Relaxed surfaces of Hf5NiSn3 (P63/mcm)

Miller indices refer to the conventional cell with roughly a = 8.6 Å, c = 5.9 Å. A slab's termination, or an adsorbate's site, needn't be the most stable one. Unless it was free, the lattice is the bulk crystal's, which may come from another functional.

A (11-22) slab (40 Hf, 8 Ni and 24 Sn atoms), relaxed in r2SCAN with the first 36 atoms held:
72
Lattice="10.3127 0 0 0 14.7941 0 0 0 23.5505" pbc="T T F"
Sn 3.293 7.397 9.893
Hf 8.313 5.533 9.985
Hf 8.313 9.261 9.985
Sn 2.657 2.909 10.323
Sn 2.657 11.885 10.323
Hf 2.266 0 10.588
Ni 4.858 0 10.579
Hf 7.45 0 10.569
Hf 10.014 2.466 10.579
Hf 4.858 4.931 10.579
Ni 10.014 7.397 10.579
Hf 4.858 9.863 10.579
Hf 10.014 12.328 10.579
Sn 7.058 2.909 10.834
Sn 7.058 11.885 10.834
Hf 1.402 5.533 11.172
Hf 1.402 9.261 11.172
Sn 6.423 7.397 11.264
Sn 10.068 0 12.286
Hf 4.776 1.864 12.378
Hf 4.776 12.93 12.378
Sn 9.433 4.488 12.716
Sn 9.433 10.306 12.716
Ni 6.477 0 12.972
Hf 1.321 2.466 12.972
Hf 6.477 4.931 12.972
Ni 1.321 7.397 12.972
Hf 3.913 7.397 12.963
Hf 9.041 7.397 12.981
Hf 6.477 9.863 12.972
Hf 1.321 12.328 12.972
Sn 3.521 4.488 13.227
Sn 3.521 10.306 13.227
Hf 8.178 1.864 13.566
Hf 8.178 12.93 13.566
Sn 2.886 0 13.657
Sn 6.579 0 7.503
Sn 6.116 4.59 7.729
Sn 6.116 10.204 7.729
Hf 1.756 1.715 7.873
Hf 1.756 13.079 7.873
Ni 3.579 0 8.241
Hf 8.187 2.472 8.199
Sn 0.253 4.407 8.19
Hf 3.198 4.899 8.207
Hf 3.198 9.896 8.207
Sn 0.253 10.387 8.19
Hf 8.187 12.322 8.199
Ni 8.42 7.397 8.309
Hf 5.807 7.397 8.406
Hf 0.718 7.397 8.472
Sn 9.878 0 8.713
Hf 4.967 2.052 8.855
Hf 4.967 12.742 8.855
Hf 1.211 5.345 14.696
Hf 1.211 9.449 14.696
Sn 6.613 7.397 14.837
Hf 0.371 0 15.145
Hf 5.461 0 15.078
Ni 8.071 0 15.242
Hf 2.98 2.498 15.343
Ni 2.599 7.397 15.31
Hf 2.98 12.296 15.343
Sn 5.925 2.99 15.361
Hf 8.304 4.925 15.352
Hf 8.304 9.869 15.352
Sn 5.925 11.804 15.361
Hf 4.423 5.682 15.678
Hf 4.423 9.112 15.678
Sn 0.062 2.807 15.822
Sn 0.062 11.987 15.822
Sn 9.912 7.397 16.048
